Relaxed surfaces of MnPSe3 (R-3)

Miller indices refer to the conventional cell with roughly a = 6.4 Å, c = 19.9 Å. A slab's termination, or an adsorbate's site, needn't be the most stable one. Unless it was free, the lattice is the bulk crystal's, which may come from another functional.

A (0001) slab (4 Mn, 4 P and 12 Se atoms), relaxed in r2SCAN+rVV10:
20
Lattice="6.3536 0 0 -3.1768 5.5024 0 0 0 24.3648" pbc="T T F"
Se 1.05 1.832 7.124
Se -2.116 3.677 7.124
Se 1.066 5.496 7.124
P 0 0 7.714
Mn 3.177 1.834 8.811
Mn 0 3.668 8.832
P 0 0 9.937
Se 2.115 0.01 10.52
Se 5.287 1.826 10.52
Se 2.128 3.666 10.52
Se 4.225 0.003 13.845
Se 1.066 1.842 13.845
Se 4.239 3.658 13.845
P 0 3.668 14.428
Mn 0 0 15.533
Mn 3.177 1.834 15.554
P 0 3.668 16.651
Se -1.05 1.837 17.241
Se 2.111 3.675 17.241
Se -1.061 5.493 17.241

A (22-43) slab (16 Mn, 16 P and 48 Se atoms), relaxed in r2SCAN+rVV10:
80
Lattice="11.0048 0 0 1.8341 13.7532 0 0 0 26.3964" pbc="T T F"
Se 10.989 11.294 6.74
Se 3.611 12.119 7.09
Se 7.378 12.108 7.086
P 5.49 9.265 7.282
Mn 1.917 10.469 8.006
Mn 9.066 10.465 8.011
P 5.493 11.328 7.97
Se 1.838 4.144 8.249
Se 10.994 8.863 8.404
Se 3.639 8.593 8.46
Se 7.341 8.594 8.464
Se 5.461 4.937 8.59
Se 9.236 4.921 8.572
P 7.343 2.072 8.748
Mn 3.763 3.278 9.492
Mn 10.924 3.278 9.5
P 7.349 4.132 9.451
Se 5.493 1.41 9.934
Se 9.202 1.402 9.922
Se 1.839 1.655 9.886
Se 5.489 11.592 10.185
Se 1.846 11.686 10.334
Se 9.142 11.692 10.346
P 10.996 8.722 10.704
Mn 3.681 9.761 10.853
Mn 7.298 9.755 10.851
P 10.999 10.888 11.217
Se 5.481 7.833 11.498
Se 1.82 7.875 11.512
Se 9.174 7.877 11.531
Se 7.362 4.369 11.67
Se 3.689 4.479 11.828
Se 10.99 4.471 11.859
P 1.847 1.502 12.186
Mn 9.157 2.53 12.33
Mn 5.535 2.559 12.336
P 1.845 3.663 12.714
Se 7.332 0.615 12.992
Se 3.677 0.658 12.997
Se 11.031 0.66 13.028
Se 3.662 10.891 13.399
Se 7.314 10.888 13.368
Se 11.012 10.934 13.403
P 5.494 7.886 13.683
Mn 1.804 8.99 14.06
Mn 9.188 9.02 14.066
P 5.492 10.047 14.21
Se 7.354 7.078 14.537
Se 3.651 7.071 14.568
Se 10.982 7.18 14.727
Se 1.858 3.715 14.899
Se 5.52 3.674 14.884
Se 9.171 3.671 14.866
P 7.346 0.66 15.179
Mn 3.659 1.787 15.543
Mn 11.046 1.793 15.545
P 7.349 2.826 15.692
Se 11.037 13.609 16.049
Se 7.327 13.616 16.061
Se 3.685 13.709 16.211
Se 5.5 9.894 16.511
Se 1.847 10.139 16.462
Se 9.142 10.147 16.475
P 10.995 7.418 16.946
Mn 3.576 8.271 16.905
Mn 7.42 8.271 16.896
P 11.001 9.477 17.648
Se 1.879 6.612 17.806
Se 9.108 6.627 17.824
Se 3.7 2.955 17.936
Se 11.003 2.953 17.932
Se 7.351 2.684 17.992
Se 5.501 7.404 18.146
P 1.847 0.22 18.426
Mn 5.423 1.079 18.39
Mn 9.279 1.081 18.384
P 1.849 2.283 19.114
Se 1.796 13.191 19.309
Se 5.562 13.182 19.306
Se 7.355 0.253 19.655

A (2-1-16) slab (10 Mn, 10 P and 30 Se atoms), relaxed in r2SCAN+rVV10:
50
Lattice="9.9292 0 0 -4.0656 10.2263 0 0 0 27.3836" pbc="T T F"
Se 3.442 5.259 7.423
Se 2.042 8.763 7.429
Se 4.05 1.606 7.991
P 3.081 7.145 8.543
Mn 5.466 0.096 9.313
Mn 4.049 3.683 9.303
Se 4.983 7.902 9.435
Se 7.887 1.154 9.479
Se 6.538 4.572 9.472
P 1.561 6.538 9.969
P 7.504 2.981 10.637
Se 4.288 1.709 10.883
Se 2.895 5.078 11.132
Se 1.529 8.507 11.144
Mn 5.341 6.118 11.353
Mn 4.013 9.435 11.362
Se 0.651 0.248 11.746
Se -2.066 7.086 11.745
Se -0.668 3.671 11.75
P 6.043 2.404 12.21
P -2.429 8.904 12.92
Se 6.956 0.779 13.343
Se 5.611 4.219 13.338
Se 4.265 7.602 13.362
Mn -0.46 1.766 13.701
Mn -1.816 5.225 13.69
Se 0.698 6.212 14.048
Se -0.677 9.616 14.03
Se 2.042 2.773 14.054
P 6.018 8.314 14.472
P 1.61 4.587 15.181
Se 8.321 3.32 15.641
Se 7.003 6.744 15.646
Se 5.654 10.132 15.647
Mn 2.313 0.873 16.038
Mn -0.425 7.783 16.03
Se 2.06 8.71 16.248
Se 4.759 1.913 16.26
Se 3.365 5.283 16.506
P 0.149 4.01 16.755
P 6.094 0.454 17.423
Se 1.116 2.419 17.92
Se -0.233 5.837 17.913
Se -1.394 9.316 17.956
Mn 3.606 3.309 18.088
Mn 2.187 6.895 18.078
P 0.508 10.073 18.848
Se 3.605 5.386 19.4
Se 4.213 1.733 19.968
Se 1.546 8.454 19.962

A (2-1-13) slab (8 Mn, 8 P and 24 Se atoms), relaxed in r2SCAN+rVV10:
40
Lattice="7.6303 0 0 2.6453 10.6822 0 0 0 26.2783" pbc="T T F"
Se 1.321 1.514 7.266
Se 2.227 5.171 7.274
Se 2.205 8.899 7.549
P 1.753 3.346 8.448
Mn 0.303 0.023 9.034
Mn 2.017 6.962 9.045
P 7.432 3.829 9.269
Se 3.355 2.943 9.954
Se 4.413 6.453 10.026
Se 5.313 10.031 10.019
Se 9.182 9.068 10.378
Se 7.246 1.96 10.588
Se 8.147 5.552 10.605
P 4.817 8.257 11.222
Mn 1.997 1.423 11.649
Mn 2.867 4.921 11.655
P 2.892 8.736 12.232
Se 4.388 0.802 12.882
Se 5.274 4.359 12.881
Se 6.223 7.92 12.866
Se 1.402 3.42 13.414
Se 2.351 6.98 13.398
Se 3.237 10.537 13.398
P 4.733 2.604 14.048
Mn 4.759 6.418 14.625
Mn 5.628 9.916 14.631
P 2.808 3.083 15.058
Se 7.109 5.788 15.675
Se 8.008 9.379 15.691
Se 6.074 2.271 15.902
Se 2.311 1.308 16.261
Se 3.213 4.886 16.255
Se 4.27 8.396 16.326
P 7.824 7.511 17.012
Mn 4.677 0.634 17.245
Mn 5.61 4.377 17.236
P 5.872 7.994 17.832
Se 5.417 2.441 18.731
Se 5.399 6.168 19.006
Se 6.304 9.825 19.014

A (11-20) slab (8 Mn, 8 P and 24 Se atoms), relaxed in r2SCAN+rVV10:
40
Lattice="7.6303 0 0 2.3397 9.6496 0 0 0 25.9506" pbc="T T F"
Se 1.637 5.083 6.968
Se 4.15 2.333 7.116
Se 8.295 8.673 7.112
P 4.996 9.02 7.954
P 4.557 0.408 8.15
Mn 2.112 3.148 8.391
Mn 7.895 6.527 8.392
Se 7.523 4.129 9.15
Se 1.441 0.811 9.262
Se 5.564 7.211 9.251
Se 5.228 0.778 10.248
Se 3.592 4.037 10.378
Se 1.812 7.293 10.391
Mn 2.938 1.585 11.321
Mn 7.003 8.06 11.318
P 7.876 4.316 11.424
P 2.198 5.385 11.421
Se 8.202 2.411 12.415
Se 6.461 5.619 12.438
Se 4.628 8.83 12.416
Se 4.41 2.412 13.538
Se 2.694 5.642 13.536
Se 8.491 8.853 13.514
P 4.736 0.506 14.529
P 5.123 9.088 14.531
Mn 2.043 3.238 14.631
Mn 7.948 6.413 14.634
Se 1.389 0.786 15.575
Se 5.51 7.179 15.561
Se 7.384 4.045 15.704
Se 3.541 4.011 16.691
Se 9.388 7.261 16.7
Se 5.089 0.693 16.802
Mn 2.869 1.674 17.562
Mn 7.057 7.945 17.559
P 8.055 4.415 17.803
P 2.326 5.453 17.998
Se 0.831 2.489 18.836
Se 6.658 5.8 18.841
Se 5.684 9.388 18.984

A (12-35) slab (12 Mn, 12 P and 36 Se atoms), relaxed in r2SCAN+rVV10:
60
Lattice="7.6303 0 0 2.6453 16.6007 0 0 0 25.0522" pbc="T T F"
P 3.788 2.643 7.121
Se 4.958 0.712 7.244
Se 6.26 13.839 7.176
Se 1.744 1.657 7.502
Mn 5.596 16.085 7.862
P 2.857 9.24 8.01
Se 3.453 14.776 8.123
Se 6.045 10.451 8.288
Mn 4.662 12.563 8.448
Se 2.378 11.374 8.662
Se 5.121 6.835 8.901
Se 1.54 7.801 9.241
P 4.647 8.999 9.219
Se 4.224 3.56 9.254
Mn 2.997 5.747 9.635
Se 0.76 4.413 9.865
Mn 2.155 2.043 10.092
P 2.9 15.334 10.257
Se 6.277 16.403 10.389
Se 7.363 0.831 10.532
Se 5.338 12.918 10.967
Se 9.11 13.938 11.117
Mn 2.969 11.659 11.249
P 4.837 15.03 11.32
Se 4.377 9.401 11.391
Se 8.197 10.475 11.632
Mn 2.046 8.211 11.836
P 7.851 4.87 11.972
Se 3.543 5.94 12.258
Se 7.3 6.948 12.317
Se 2.663 2.405 12.735
Se 6.42 3.414 12.794
P 2.112 4.483 13.079
Mn 0.287 1.142 13.215
Se 4.411 15.48 13.419
P 7.771 10.924 13.731
Se 8.231 16.554 13.659
Mn 9.639 14.295 13.801
Se 3.499 12.017 13.933
Se 7.27 13.036 14.085
Se 2.601 8.523 14.519
Se 6.332 9.552 14.663
P 2.079 10.621 14.793
Mn 7.808 7.311 14.958
Se 1.572 4.94 15.187
Mn 6.967 3.606 15.417
P 5.316 0.354 15.832
Se 0.791 1.552 15.811
Se 5.74 5.792 15.8
Se 4.843 2.519 16.151
Se 2.599 14.58 16.389
Mn 7.947 13.391 16.603
Se 6.563 15.501 16.762
Se 9.157 11.179 16.927
P 7.104 0.114 17.041
Mn 7.013 9.871 17.189
Se 8.221 7.698 17.549
Se 5.006 8.642 17.806
P 6.177 6.712 17.931
Se 6.347 12.117 17.873

A (21-34) slab (12 Mn, 12 P and 36 Se atoms), relaxed in r2SCAN+rVV10:
60
Lattice="7.6303 0 0 -2.3397 15.9559 0 0 0 25.7617" pbc="T T F"
Se 3.658 2.346 7.237
P -1.065 13.441 7.219
Se 0.883 14.594 7.233
Se 5.254 15.251 7.765
Mn 2.071 0.648 7.982
Se 5.107 5.408 8.305
P 2.835 7.955 8.299
Se 0.815 2.783 8.441
Mn 2.938 4.165 8.64
Se 1.477 6.264 9.019
Se 6.005 9.037 8.957
P 4.627 7.309 9.343
Se -0.921 12.361 9.309
Se 2.419 9.792 9.62
Mn 4.664 10.967 9.826
Se 3.308 13.168 10.267
Mn -1.962 14.63 10.313
Se 0.411 15.93 10.419
P 0.254 2.462 10.621
Se 6.474 0.835 10.948
Se 3.584 3.472 11.116
P 2.199 1.809 11.501
Mn 2.073 5.67 11.544
Se 4.384 7 11.533
Se -0.303 4.314 11.603
Se 0.55 7.837 12.132
Mn 2.932 9.128 12.171
Se 5.315 10.473 12.356
P 2.836 12.928 12.428
Se 1.441 11.309 12.842
Se -1.445 13.995 12.919
P 4.791 12.376 13.332
Se 2.312 14.83 13.405
Mn 7.034 0.22 13.59
Se 1.785 1.511 13.629
Se 5.582 2.348 14.228
Mn 0.263 3.677 14.217
Se 2.639 5.034 14.158
P 0.137 7.538 14.259
Se 6.382 5.875 14.645
Se 3.492 8.513 14.813
P 2.082 6.886 15.14
Se -0.415 9.374 15.342
Mn 1.958 10.674 15.447
Se 4.319 12.135 15.494
Mn 2.963 14.337 15.935
Se 5.207 15.511 16.14
P 5.339 2.039 16.417
Se 0.918 12.942 16.452
Se 0.859 3.084 16.742
Se 3.961 0.311 16.803
Mn -0.602 5.182 17.122
Se 1.521 6.564 17.32
P 7.131 1.392 17.462
Se 4.859 3.94 17.455
Mn 0.265 8.699 17.779
Se 2.372 10.052 17.995
Se 6.308 7.001 18.523
Se -0.887 10.709 18.527
P 1.061 11.862 18.542

A (11-23) slab (8 Mn, 8 P and 24 Se atoms), relaxed in r2SCAN+rVV10:
40
Lattice="7.6303 0 0 2.6453 10.6822 0 0 0 23.8431" pbc="T T F"
Se 3.584 2.896 6.8
P 2.829 8.747 6.84
Se 5.111 6.233 7.266
Se 6.025 9.894 7.274
Se 7.377 0.08 7.849
Mn 2.031 1.296 7.818
Mn 2.96 5.028 7.832
Se 9.133 7.165 7.849
Se 0.884 3.565 7.861
P 4.638 8.295 7.961
P 7.883 3.716 10.07
Se 4.401 8.348 10.18
Se 2.696 1.206 10.354
Se 3.583 4.808 10.39
Mn 2.084 7.07 10.442
Mn 2.972 10.578 10.441
Se 8.195 9.324 10.649
Se 6.469 2.18 10.666
Se 7.341 5.728 10.687
P 2.191 3.235 11.05
P 7.778 9.413 12.793
Se 1.773 3.324 13.195
Se 2.627 6.919 13.158
Se 3.5 10.467 13.177
Mn 6.997 2.07 13.403
Mn 7.884 5.577 13.402
Se 4.628 0.76 13.489
Se 6.386 7.84 13.454
Se 5.567 4.298 13.663
P 9.716 8.932 13.773
P 5.331 4.353 15.882
Mn 5.294 0.67 16.025
Se 7.578 1.886 15.994
Se 8.465 5.483 15.995
Mn 7.007 7.62 16.012
Se 9.084 9.082 15.983
Se 3.944 2.753 16.571
Se 4.856 6.415 16.577
P 7.14 3.901 17.003
Se 6.386 9.753 17.044

A (21-37) slab (14 Mn, 14 P and 42 Se atoms), relaxed in r2SCAN+rVV10:
70
Lattice="11.7881 0 0 -0.1978 11.7864 0 0 0 25.7981" pbc="T T F"
P 5.418 6.153 7.111
Se 3.167 5.695 7.228
Se 2.044 10.369 7.343
Se 5.182 8.368 7.518
P 8.505 0.11 7.752
Se 0.271 7.848 7.827
Mn 2.784 8.098 7.839
Se 9.122 9.845 8.331
Se 11.735 1.002 8.422
Mn -0.114 10.283 8.408
Se 6.483 0.364 8.811
Se 8.801 3.292 8.963
P 9.67 1.245 9.19
Se 6.103 5.382 9.226
Se 3.782 2.597 9.349
Mn 6.369 2.857 9.35
Mn 3.482 5.307 9.833
P -0.059 6.83 9.827
Se 0.76 4.809 9.91
Se 3.236 7.954 10.414
Se 9.664 7.008 10.499
Mn 9.462 9.703 10.978
Se 0.336 10.113 11.021
Se 6.804 9.189 11.079
P 1.184 8.093 11.182
Se 9.498 0.544 11.303
P 3.448 1.715 11.37
Mn 6.884 0.116 11.464
Se 4.013 11.474 11.601
Se 6.716 2.81 11.946
Se 1.385 1.931 12.063
Se 3.838 5.036 12.504
Se 10.287 4.166 12.638
Mn 1.183 4.574 12.605
P 4.66 3.012 12.709
P 6.537 8.371 13.094
Mn 10.014 6.809 13.199
Se 0.911 7.217 13.165
Se 7.359 6.347 13.3
Se 9.813 9.452 13.74
Se 4.481 8.573 13.857
Se 6.987 11.695 14.202
Mn 4.313 11.266 14.338
P 7.75 9.668 14.433
Se 1.699 10.839 14.5
P 10.013 3.29 14.621
Se 4.393 2.194 14.725
Se 10.861 1.27 14.783
Mn 1.735 1.68 14.825
Se 1.534 4.376 15.304
Se 7.961 3.429 15.389
Se 10.437 6.574 15.894
P 11.256 4.553 15.976
Mn 7.716 6.076 15.97
Mn 4.829 8.526 16.453
Se 7.415 8.786 16.455
Se 5.094 6.001 16.577
P 1.527 10.138 16.613
Se 2.396 8.091 16.84
Se 4.715 11.019 16.992
Mn 11.312 1.1 17.395
Se 11.25 10.381 17.381
Se 2.075 1.538 17.472
Mn 8.413 3.285 17.964
Se 10.927 3.535 17.977
P 2.693 11.273 18.051
Se 6.016 3.014 18.285
Se 9.154 1.015 18.461
Se 8.03 5.688 18.575
P 5.779 5.23 18.692

A (12-38) slab (14 Mn, 14 P and 42 Se atoms), relaxed in r2SCAN+rVV10:
70
Lattice="9.9292 0 0 1.798 14.7127 0 0 0 25.5391" pbc="T T F"
Se 5.962 6.815 7.283
P 7.006 8.865 7.285
Se 10.162 4.49 7.54
Se 7.237 3.433 7.82
Se 9.055 8.029 7.759
P 2.041 13.45 7.784
Mn 8.142 5.787 7.98
Se 8.374 0.047 8.286
Mn 9.451 2.389 8.481
Se 1.899 1.594 8.662
Se 1.682 11.399 8.754
Se 5.1 12.847 9.171
Se 3.056 8.199 9.294
P 3.346 14.223 9.335
Se 6.357 9.658 9.407
Mn 4.006 10.614 9.452
P 6.055 3.32 9.754
Se 4.325 4.646 9.799
Mn 5.537 7.133 9.877
Se 5.648 1.257 10.34
Se 7.976 6.176 10.579
Mn 8.167 0.336 10.942
Se 8.762 12.634 10.876
Se 9.259 2.783 11.078
P 7.525 4.128 11.223
P 1.997 8.026 11.249
Se 10.159 9.288 11.424
Mn 11.298 11.758 11.397
Se 2.496 14.162 11.397
Se 1.639 5.948 11.817
Se 3.868 10.871 12.076
Se 2.939 2.585 12.382
Mn 4.091 5.042 12.502
Se 5.235 7.483 12.539
P 3.484 8.798 12.712
P 7.77 12.511 12.827
Mn 5.366 1.555 13.036
Se 6.02 13.827 13
Se 6.517 4.012 13.157
Se 7.386 10.439 13.463
Se 7.817 0.649 13.721
Se 8.758 7.148 14.142
Mn 9.886 9.552 14.142
Se 11.025 12.022 14.116
P 1.932 2.469 14.316
P 9.257 13.283 14.29
Se 10.128 3.815 14.462
Mn 1.29 6.261 14.597
Se 2.493 8.676 14.663
Se 1.481 0.421 14.96
Se 3.809 5.34 15.199
Se 5.132 1.951 15.74
Mn 5.718 14.176 15.662
P 3.403 3.278 15.785
Mn 7.249 10.696 16.087
Se 4.898 11.652 16.134
P 7.909 7.087 16.204
Se 8.199 13.111 16.245
Se 6.155 8.463 16.369
Se 9.573 9.911 16.786
Se 7.558 5.004 16.877
Mn 9.935 4.208 17.058
Se 1.083 6.55 17.253
Mn 1.315 0.81 17.558
Se 2.22 3.164 17.72
P 9.214 7.86 17.756
Se 2.2 13.281 17.782
Se 9.222 2.106 17.994
P 4.25 12.446 18.255
Se 5.293 14.496 18.256

A (10-11) slab (6 Mn, 6 P and 18 Se atoms), relaxed in r2SCAN+rVV10:
30
Lattice="6.3536 0 0 -3.1768 6.9375 0 0 0 29.6119" pbc="T T F"
P 2.959 2.847 7.043
Se 1.079 1.604 7.297
Se 2.034 4.664 8.137
Se 4.283 1.955 8.727
Mn 0.091 3.256 8.75
Se -1.055 5.29 9.909
Mn 3.129 3.664 10.389
Se 1.027 2.003 10.861
Se 2.119 5.815 11.706
P 0.019 5.23 11.845
P -0.007 3.09 12.471
Se 4.231 2.55 12.637
Se -1.061 6.302 13.424
Mn 3.18 4.673 13.931
Se 1.057 3.046 14.391
Se 2.122 6.808 15.22
Mn -0.001 5.182 15.679
Se 4.241 3.553 16.186
Se 2.126 0.367 16.973
P 3.187 6.765 17.139
P 3.16 4.625 17.765
Se 1.061 4.04 17.903
Se 5.33 0.914 18.75
Mn 0.05 6.19 19.221
Se 4.234 4.565 19.701
Se 2.073 0.962 20.883
Mn 3.089 6.598 20.861
Se 1.146 5.191 21.473
Se 5.277 1.314 22.312
P 3.397 0.069 22.567

A (11-26) slab (10 Mn, 10 P and 30 Se atoms), relaxed in r2SCAN+rVV10:
50
Lattice="9.9292 0 0 -4.0656 10.2263 0 0 0 25.0259" pbc="T T F"
P 6.124 2.436 6.882
Se 5.989 8.305 7.495
Se 5.72 0.285 7.569
Se 4.345 3.713 7.567
Se 3.221 7.213 7.642
Mn 5.407 6.006 8.119
Mn 4 9.584 8.142
Se 9.194 1.63 8.177
Se 7.788 5.134 8.179
P 7.444 2.962 8.526
P 1.983 6.713 9.518
Se 2.936 1.165 9.807
Se 1.603 4.582 9.755
Se 0.246 7.999 9.767
Mn 5.457 0.246 10.221
Mn 4.135 3.567 10.222
Se 6.594 2.619 10.559
Se 5.205 6.006 10.732
Se 3.84 9.437 10.771
P 3.456 7.294 11.079
P 1.961 0.777 11.733
Se -1.123 5.491 12.049
Se 0.202 2.038 12.095
Se -2.493 8.875 12.089
Mn 1.343 4.442 12.505
Mn -0.015 7.927 12.523
Se 5.191 0.105 12.933
Se 3.821 3.494 12.939
Se 2.452 6.878 12.979
P 3.433 1.366 13.295
P 7.8 5.075 13.948
Se 7.417 2.932 14.256
Se 6.052 6.363 14.294
Se 4.663 9.75 14.468
Mn -0.064 1.896 14.806
Mn -2.808 8.802 14.806
Se 2.457 0.978 15.22
Se 1.081 4.37 15.262
Se -0.276 7.787 15.273
P -0.655 5.656 15.51
P 3.811 9.407 16.5
Se 6.127 0.513 16.849
Se 3.468 7.234 16.849
Mn 7.255 2.785 16.884
Mn 5.85 6.364 16.908
Se -1.895 5.156 17.386
Se -0.329 1.857 17.459
Se 5.266 4.065 17.53
Se -3.018 8.657 17.46
P 5.131 9.932 18.145

A (13-44) slab (16 Mn, 16 P and 48 Se atoms), relaxed in r2SCAN+rVV10:
80
Lattice="9.9292 0 0 -3.5959 16.1345 0 0 0 25.972" pbc="T T F"
Se -0.329 7.141 7.25
P -0.587 4.895 7.275
Se 2.643 0.26 7.507
Se -1.611 11.359 7.538
Se 2.769 9.084 7.642
P 2.294 15.347 8.027
Se 1.52 4.464 8.108
Mn -1.047 13.851 8.103
Mn 1.829 6.944 8.335
Se 5.415 2.559 8.534
Se 1.376 13.396 8.713
P 4.379 0.587 8.798
Se 4.226 6.726 9.102
Se 4.651 11.737 9.072
Se 8.044 4.647 9.227
Mn 4.482 9.238 9.309
P -1.971 10.818 9.603
Se 3.908 15.848 9.577
Mn 7.569 2.222 9.735
Se 6.966 8.842 9.928
Se -2.637 14.197 10.103
P 6.393 12.189 10.346
Se 0.117 1.882 10.487
Mn 0.478 4.615 10.53
Se 0.633 7.309 10.65
Se 3.868 0.281 10.953
Se -0.262 11.057 10.967
Mn 0.004 13.756 11.014
P 3.907 6.102 11.27
Se 3.001 4.138 11.519
Se 3.367 9.54 11.654
P 2.388 7.59 11.939
Se 2.487 13.299 11.92
Mn 2.702 16.012 11.96
Se 6.495 2.612 12.156
Se 5.699 6.418 12.474
Mn 5.897 9.113 12.517
Se 6.08 11.777 12.494
P -0.189 1.377 12.633
Se -0.66 4.865 12.975
Se 5.195 15.582 12.997
P 8.32 2.936 13.338
Se -1.546 8.671 13.477
Mn -1.363 11.335 13.453
Se -1.165 14.031 13.497
Se 1.636 1.701 13.815
Mn 1.833 4.436 14.01
P 2.145 12.858 14.032
Se 2.047 7.149 14.051
Se 1.167 10.908 14.317
Se 5.13 0.176 14.451
P 0.626 14.346 14.701
Se 4.263 4.033 15.018
Mn 4.53 6.692 14.957
Se 4.796 9.391 15.003
Se 3.9 13.138 15.321
Mn 4.056 15.833 15.441
Se 8.013 2.431 15.485
P 8.071 8.259 15.624
Se 7.171 6.251 15.868
Se -2.432 11.606 16.041
Mn 0.563 2.093 16.236
Se 0.627 4.6 16.393
P 6.505 9.63 16.367
Mn 0.052 11.211 16.661
Se -3.511 15.802 16.743
Se -0.117 8.712 16.899
Se 0.308 13.722 16.869
P 3.751 3.728 17.173
Se 3.158 7.053 17.258
Se 2.716 1.755 17.438
Mn 2.705 13.502 17.636
P 2.24 5.102 17.944
Mn 5.581 6.598 17.867
Se 3.013 15.983 17.863
Se 1.767 11.361 18.327
Se 6.144 9.09 18.433
Se 5.487 4.054 18.465
Se 4.864 13.305 18.721
P 5.12 15.551 18.695

A (3-2-12) slab (12 Mn, 12 P and 36 Se atoms), relaxed in r2SCAN+rVV10:
60
Lattice="9.9292 0 0 2.2677 11.5679 0 0 0 27.884" pbc="T T F"
Se 9.459 4.452 7.144
Se 6.703 2.064 7.891
Se 6.858 10.751 8.507
P 8.489 3.175 8.632
Mn 1.57 4.896 8.687
P 9.912 1.553 8.975
Se 4.139 5.354 9.014
Se 3.58 9.336 9.19
Mn 6.338 0.39 9.7
Se 10.578 7.053 9.819
Se 1.576 2.753 10.059
Mn 5.786 9.63 10.364
Se 7.978 4.361 10.465
Se 8.705 0.494 10.608
P 2.475 8.028 10.587
P 3.871 6.342 10.918
Se 8.186 9.894 11.112
Se 5.144 2.145 11.257
Mn 10.38 4.669 11.547
Se 5.666 7.418 11.716
Se 4.69 11.305 12.032
Mn 7.683 2.36 12.182
Se 2.962 5.121 12.512
Se 2.063 8.95 12.559
P 4.195 0.84 12.742
Se 10.187 2.595 13.238
Se 9.266 6.542 13.241
P 7.941 10.815 13.209
Mn 4.515 9.124 13.623
Se 6.553 4.186 13.927
Se 7.448 0.247 13.956
Mn 1.826 6.876 14.259
Se 3.814 1.839 14.644
Se 7.003 9.46 14.643
P 8.329 5.186 14.675
P 9.808 3.593 15.14
Se 4.278 7.05 15.324
Se 3.378 10.88 15.369
Mn 6.319 2.073 15.701
Se 1.651 4.696 15.85
Se 10.604 8.583 16.167
Mn 5.888 11.334 16.335
Se 8.858 2.287 16.625
Se 8.083 6.107 16.771
P 2.469 9.659 16.963
Se 5.296 3.938 17.275
P 3.865 7.972 17.295
Se 6.022 0.072 17.417
Mn 10.484 6.371 17.518
Se 2.494 1.679 17.826
Se 5.691 8.948 18.065
Mn 7.663 4.042 18.182
Se 2.76 6.665 18.693
P 4.089 2.879 18.908
Se 2.2 10.647 18.867
Mn 4.769 11.104 19.196
P 5.512 1.257 19.251
Se 9.41 5.25 19.374
Se 7.298 2.367 19.992
Se 6.809 11.547 20.738

A (12-32) slab (12 Mn, 12 P and 36 Se atoms), relaxed in r2SCAN+rVV10:
60
Lattice="9.9292 0 0 2.2677 11.5679 0 0 0 26.4636" pbc="T T F"
Se 10.846 7.236 7.003
Se 10.137 2.269 7.685
P 4.163 6.269 7.689
Se 3.642 9.663 7.737
Mn 10.727 4.808 7.94
Se 6.779 11.503 8.055
P 2.645 7.737 8.252
Se 3.216 4.418 8.601
Mn 5.799 9.476 8.99
Se 6.456 2.851 9.161
Se 5.754 6.94 9.189
Mn 6.247 0.387 9.686
P 9.76 1.979 9.797
Se 8.211 9.444 9.772
Se 9.139 5.395 9.892
Se 8.741 0.063 10.346
P 8.206 3.444 10.367
Se 2.089 7.686 10.423
Mn 1.86 5.057 10.837
Se 1.54 2.367 11.132
Se 4.664 10.138 11.281
Mn 4.517 7.431 11.474
Se 4.333 4.727 11.82
Se 5.14 0.974 11.968
P 7.941 9.083 12.032
Se 7.887 3.296 12.548
P 6.424 10.642 12.493
Se 7.036 7.176 12.554
Mn 7.685 0.661 12.895
Se 9.732 9.554 13.185
Se 10.6 5.649 13.275
Mn 10.38 2.974 13.567
Se 0.248 0.339 13.913
Se 3.365 8.027 13.906
P 3.979 4.562 13.968
P 2.461 6.121 14.428
Se 2.996 2.662 14.494
Se 6.071 10.476 14.641
Mn 5.885 7.773 14.986
Se 5.738 5.067 15.182
Se 6.598 1.266 15.33
Mn 8.545 10.144 15.623
Se 8.312 7.516 16.039
P 9.86 0.19 16.094
Se 9.326 3.571 16.114
Se 11.194 9.806 16.568
P 8.307 1.654 16.665
Se 2.189 5.761 16.688
Mn 1.889 3.25 16.775
Se 1.681 0.785 17.301
Se 4.648 8.267 17.271
Mn 4.6 5.731 17.47
Se 7.189 10.785 17.859
P 7.757 7.466 18.211
Se 3.628 3.7 18.403
Mn 9.607 10.393 18.521
Se 6.753 5.544 18.728
Se 7.934 1.363 18.777
P 6.24 8.937 18.771
Se 9.485 7.966 19.46

A (01-12) slab (6 Mn, 6 P and 18 Se atoms), relaxed in r2SCAN+rVV10:
30
Lattice="6.3536 0 0 0 7.6303 0 0 0 27.6853" pbc="T T F"
P 0.217 1.125 6.822
Se 2.095 2.271 7.372
Se 1.147 6.727 7.433
Mn 3.084 0.313 8.38
Se 5.25 1.568 8.677
Se 4.217 5.679 8.99
Mn 0.042 7.109 9.855
Se 1.055 4.705 10.64
Se 2.126 0.983 10.735
P 3.156 5.245 10.886
P 3.181 7.168 12.012
Se 4.276 3.833 12.135
Se 5.295 0.042 12.282
Mn 6.341 5.323 13.076
Se 1.031 2.927 13.785
Se 2.147 6.74 13.899
Mn 3.192 4.344 14.608
Se 4.237 1.994 15.402
Se 5.256 5.834 15.549
P 6.352 2.499 15.672
P 0.023 4.421 16.798
Se 1.053 1.053 16.949
Se 2.124 4.962 17.044
Mn 3.137 2.558 17.829
Se 5.316 3.987 18.694
Se 4.282 0.468 19.006
Mn 0.095 1.721 19.304
Se 2.032 2.938 20.251
Se 1.084 7.394 20.311
P 2.963 0.91 20.862
